Relaxed structures from a DFT study of atomic Br adsorbed on Mo(110) precovered with 5.3 Br per nm²

They can include metastable forms and reference structures, such as a clean host or a free molecule. Learned potentials proposed many of the starting structures, and made any amorphous part.

A slab (Br7Mo64), relaxed in rev-vdW-DF2 with the first 32 atoms held:
71
Lattice="10.9074 0 0 -3.6358 10.2836 0 0 0 22.5" pbc="T T F"
Mo 0 0 6
Mo 2.727 0 6
Mo 5.454 0 6
Mo 8.181 0 6
Mo -0.909 2.571 6
Mo 1.818 2.571 6
Mo 4.545 2.571 6
Mo 7.272 2.571 6
Mo -1.818 5.142 6
Mo 0.909 5.142 6
Mo 3.636 5.142 6
Mo 6.363 5.142 6
Mo -2.727 7.713 6
Mo 0 7.713 6
Mo 2.727 7.713 6
Mo 5.454 7.713 6
Mo 0.909 1.285 8.226
Mo 3.636 1.285 8.226
Mo 6.363 1.285 8.226
Mo 9.089 1.285 8.226
Mo 0 3.856 8.226
Mo 2.727 3.856 8.226
Mo 5.454 3.856 8.226
Mo 8.181 3.856 8.226
Mo -0.909 6.427 8.226
Mo 1.818 6.427 8.226
Mo 4.545 6.427 8.226
Mo 7.272 6.427 8.226
Mo -1.818 8.998 8.226
Mo 0.909 8.998 8.226
Mo 3.636 8.998 8.226
Mo 6.363 8.998 8.226
Mo 1.835 2.56 10.418
Mo 7.249 2.579 10.426
Mo 6.365 5.16 10.437
Mo -0.017 7.72 10.45
Mo 5.474 7.705 10.447
Mo -0.907 10.272 10.449
Mo 0.002 0.009 10.456
Mo 5.457 0.007 10.496
Mo 8.178 0.006 10.49
Mo 4.546 2.569 10.456
Mo 9.996 2.57 10.485
Mo 0.907 5.138 10.488
Mo 3.632 5.136 10.477
Mo 9.086 5.133 10.456
Mo -2.724 7.715 10.47
Mo 2.726 7.712 10.472
Mo 8.969 1.342 12.576
Mo 3.54 1.355 12.57
Mo 0.108 3.799 12.572
Mo 5.537 3.815 12.55
Mo 7.281 6.415 12.558
Mo 1.764 6.488 12.579
Mo 3.694 8.926 12.565
Mo -1.831 9.015 12.564
Mo 0.934 1.254 12.659
Mo 2.72 3.893 12.707
Mo 8.161 3.889 12.653
Mo -0.916 6.425 12.729
Mo 4.534 6.424 12.727
Mo 0.924 8.98 12.733
Mo 6.376 9.004 12.729
Mo 6.356 1.258 12.765
Br 10.286 0.613 14.741
Br 4.729 2.491 14.713
Br -1.201 4.534 14.74
Br 2.829 5.635 14.798
Br 6.205 7.2 14.791
Br -0.761 8.227 14.795
Br 2.657 9.679 14.802

A slab (Br7Mo64), relaxed in rev-vdW-DF2 with the first 32 atoms held:
71
Lattice="10.9074 0 0 -3.6358 10.2836 0 0 0 22.5" pbc="T T F"
Mo 0 0 6
Mo 2.727 0 6
Mo 5.454 0 6
Mo 8.181 0 6
Mo -0.909 2.571 6
Mo 1.818 2.571 6
Mo 4.545 2.571 6
Mo 7.272 2.571 6
Mo -1.818 5.142 6
Mo 0.909 5.142 6
Mo 3.636 5.142 6
Mo 6.363 5.142 6
Mo -2.727 7.713 6
Mo 0 7.713 6
Mo 2.727 7.713 6
Mo 5.454 7.713 6
Mo 0.909 1.285 8.226
Mo 3.636 1.285 8.226
Mo 6.363 1.285 8.226
Mo 9.089 1.285 8.226
Mo 0 3.856 8.226
Mo 2.727 3.856 8.226
Mo 5.454 3.856 8.226
Mo 8.181 3.856 8.226
Mo -0.909 6.427 8.226
Mo 1.818 6.427 8.226
Mo 4.545 6.427 8.226
Mo 7.272 6.427 8.226
Mo -1.818 8.998 8.226
Mo 0.909 8.998 8.226
Mo 3.636 8.998 8.226
Mo 6.363 8.998 8.226
Mo 7.258 2.581 10.409
Mo 2.728 0.003 10.475
Mo 5.465 0 10.45
Mo 10.895 0.009 10.453
Mo -0.899 2.564 10.48
Mo 1.833 2.559 10.452
Mo 4.541 2.586 10.471
Mo -1.814 5.131 10.45
Mo 0.912 5.141 10.481
Mo 6.348 5.141 10.471
Mo 3.622 5.152 10.47
Mo -0.015 7.723 10.452
Mo 2.728 7.711 10.481
Mo 5.47 7.703 10.452
Mo 8.179 7.711 10.475
Mo 4.554 10.277 10.48
Mo 9 1.349 12.54
Mo -1.861 9.029 12.547
Mo 3.679 1.275 12.562
Mo 0.064 3.829 12.57
Mo 5.527 3.805 12.562
Mo 7.297 6.391 12.562
Mo 1.761 6.468 12.571
Mo 3.683 8.947 12.57
Mo 0.913 1.292 12.738
Mo 6.324 1.281 12.659
Mo 2.721 3.86 12.741
Mo 8.172 3.894 12.659
Mo -0.913 6.417 12.738
Mo 4.54 6.433 12.742
Mo 0.917 9.005 12.738
Mo 6.358 8.993 12.738
Br 10.123 0.555 14.753
Br 2.591 2.015 14.802
Br -1.208 4.532 14.774
Br 2.873 5.682 14.784
Br 6.236 7.169 14.801
Br -0.74 8.236 14.768
Br 2.595 9.912 14.774

A slab (Br7Mo64), relaxed in rev-vdW-DF2 with the first 32 atoms held:
71
Lattice="10.9074 0 0 -3.6358 10.2836 0 0 0 22.5" pbc="T T F"
Mo 0 0 6
Mo 2.727 0 6
Mo 5.454 0 6
Mo 8.181 0 6
Mo -0.909 2.571 6
Mo 1.818 2.571 6
Mo 4.545 2.571 6
Mo 7.272 2.571 6
Mo -1.818 5.142 6
Mo 0.909 5.142 6
Mo 3.636 5.142 6
Mo 6.363 5.142 6
Mo -2.727 7.713 6
Mo 0 7.713 6
Mo 2.727 7.713 6
Mo 5.454 7.713 6
Mo 0.909 1.285 8.226
Mo 3.636 1.285 8.226
Mo 6.363 1.285 8.226
Mo 9.089 1.285 8.226
Mo 0 3.856 8.226
Mo 2.727 3.856 8.226
Mo 5.454 3.856 8.226
Mo 8.181 3.856 8.226
Mo -0.909 6.427 8.226
Mo 1.818 6.427 8.226
Mo 4.545 6.427 8.226
Mo 7.272 6.427 8.226
Mo -1.818 8.998 8.226
Mo 0.909 8.998 8.226
Mo 3.636 8.998 8.226
Mo 6.363 8.998 8.226
Mo 8.158 0.009 10.424
Mo 7.271 2.589 10.431
Mo 6.378 5.131 10.444
Mo 9.072 5.137 10.43
Mo 0.893 5.16 10.424
Mo -0.892 10.272 10.426
Mo 5.454 0.001 10.467
Mo 1.824 2.568 10.481
Mo 4.546 2.565 10.471
Mo 9.993 2.574 10.454
Mo 3.629 5.141 10.476
Mo -2.721 7.714 10.471
Mo 0 7.713 10.467
Mo 2.71 7.725 10.532
Mo 5.452 7.72 10.476
Mo -3.631 10.279 10.481
Mo 0.997 1.223 12.595
Mo 6.439 1.265 12.554
Mo 9.079 1.327 12.63
Mo -0.043 3.853 12.63
Mo 8.172 3.863 12.556
Mo 2.624 3.955 12.588
Mo -0.864 6.362 12.554
Mo 4.624 6.372 12.556
Mo 6.236 9.063 12.588
Mo 3.61 1.317 12.678
Mo 5.441 3.847 12.714
Mo 7.277 6.443 12.714
Mo -1.856 9.012 12.678
Mo 0.773 9.094 12.663
Mo 1.853 6.411 12.766
Mo 3.662 8.971 12.766
Br -0.308 2.146 14.722
Br 0.181 7.297 14.749
Br 2.267 10.253 14.749
Br 3.743 3.03 14.76
Br 7.109 4.614 14.796
Br 3.651 7.061 14.822
Br 7.481 8.315 14.761

A slab (Br7Mo64), relaxed in rev-vdW-DF2 with the first 32 atoms held:
71
Lattice="10.9074 0 0 -3.6358 10.2836 0 0 0 22.5" pbc="T T F"
Mo 0 0 6
Mo 2.727 0 6
Mo 5.454 0 6
Mo 8.181 0 6
Mo -0.909 2.571 6
Mo 1.818 2.571 6
Mo 4.545 2.571 6
Mo 7.272 2.571 6
Mo -1.818 5.142 6
Mo 0.909 5.142 6
Mo 3.636 5.142 6
Mo 6.363 5.142 6
Mo -2.727 7.713 6
Mo 0 7.713 6
Mo 2.727 7.713 6
Mo 5.454 7.713 6
Mo 0.909 1.285 8.226
Mo 3.636 1.285 8.226
Mo 6.363 1.285 8.226
Mo 9.089 1.285 8.226
Mo 0 3.856 8.226
Mo 2.727 3.856 8.226
Mo 5.454 3.856 8.226
Mo 8.181 3.856 8.226
Mo -0.909 6.427 8.226
Mo 1.818 6.427 8.226
Mo 4.545 6.427 8.226
Mo 7.272 6.427 8.226
Mo -1.818 8.998 8.226
Mo 0.909 8.998 8.226
Mo 3.636 8.998 8.226
Mo 6.363 8.998 8.226
Mo 1.835 2.56 10.418
Mo 7.248 2.579 10.426
Mo 6.365 5.16 10.437
Mo 5.474 7.705 10.447
Mo -0.907 10.273 10.449
Mo 0.003 0.009 10.456
Mo 5.457 0.007 10.496
Mo 8.178 0.006 10.49
Mo 4.546 2.568 10.456
Mo 9.996 2.57 10.485
Mo 0.907 5.139 10.488
Mo 3.633 5.137 10.477
Mo 9.086 5.133 10.456
Mo -2.724 7.715 10.471
Mo -0.016 7.72 10.45
Mo 2.726 7.712 10.472
Mo 8.969 1.342 12.577
Mo 3.54 1.356 12.571
Mo 0.108 3.799 12.572
Mo 5.537 3.815 12.55
Mo 7.28 6.415 12.558
Mo 1.764 6.487 12.579
Mo 3.694 8.925 12.565
Mo -1.831 9.015 12.564
Mo 0.934 1.254 12.659
Mo 2.719 3.894 12.706
Mo 8.161 3.889 12.653
Mo -0.916 6.425 12.729
Mo 4.534 6.424 12.727
Mo 0.924 8.979 12.733
Mo 6.376 9.004 12.729
Mo 6.356 1.257 12.765
Br 10.286 0.613 14.741
Br 4.734 2.49 14.713
Br -1.202 4.535 14.74
Br 2.83 5.633 14.798
Br 6.205 7.2 14.791
Br -0.761 8.228 14.795
Br 2.658 9.677 14.803

A slab (Br6Mo64), relaxed in rev-vdW-DF2 with the first 32 atoms held:
70
Lattice="10.9074 0 0 -3.6358 10.2836 0 0 0 22.5" pbc="T T F"
Mo 0 0 6
Mo 2.727 0 6
Mo 5.454 0 6
Mo 8.181 0 6
Mo -0.909 2.571 6
Mo 1.818 2.571 6
Mo 4.545 2.571 6
Mo 7.272 2.571 6
Mo -1.818 5.142 6
Mo 0.909 5.142 6
Mo 3.636 5.142 6
Mo 6.363 5.142 6
Mo -2.727 7.713 6
Mo 0 7.713 6
Mo 2.727 7.713 6
Mo 5.454 7.713 6
Mo 0.909 1.285 8.226
Mo 3.636 1.285 8.226
Mo 6.363 1.285 8.226
Mo 9.089 1.285 8.226
Mo 0 3.856 8.226
Mo 2.727 3.856 8.226
Mo 5.454 3.856 8.226
Mo 8.181 3.856 8.226
Mo -0.909 6.427 8.226
Mo 1.818 6.427 8.226
Mo 4.545 6.427 8.226
Mo 7.272 6.427 8.226
Mo -1.818 8.998 8.226
Mo 0.909 8.998 8.226
Mo 3.636 8.998 8.226
Mo 6.363 8.998 8.226
Mo 1.834 2.559 10.424
Mo 7.249 2.577 10.427
Mo 6.368 5.165 10.441
Mo -0.016 7.722 10.413
Mo 5.47 7.704 10.45
Mo -0.92 10.272 10.447
Mo -0.002 0.008 10.47
Mo 5.449 0.009 10.495
Mo 8.181 0.007 10.488
Mo 4.543 2.568 10.46
Mo 9.996 2.569 10.485
Mo 0.913 5.136 10.487
Mo 3.634 5.136 10.474
Mo 9.085 5.142 10.457
Mo -2.729 7.726 10.468
Mo 2.73 7.709 10.475
Mo 3.528 1.347 12.603
Mo 8.967 1.346 12.605
Mo 0.088 3.795 12.587
Mo 5.536 3.818 12.551
Mo 8.169 3.889 12.647
Mo -0.955 6.431 12.648
Mo 7.283 6.434 12.581
Mo 1.73 6.503 12.57
Mo -1.726 8.945 12.583
Mo 3.694 8.942 12.581
Mo 0.937 1.254 12.654
Mo 2.706 3.892 12.687
Mo 4.529 6.428 12.715
Mo 0.899 9.025 12.665
Mo 6.354 9.017 12.711
Mo 6.366 1.25 12.753
Br 10.304 0.604 14.741
Br 4.792 2.473 14.71
Br -1.201 4.705 14.727
Br 2.829 5.616 14.767
Br 6.182 7.206 14.794
Br 2.477 9.562 14.793
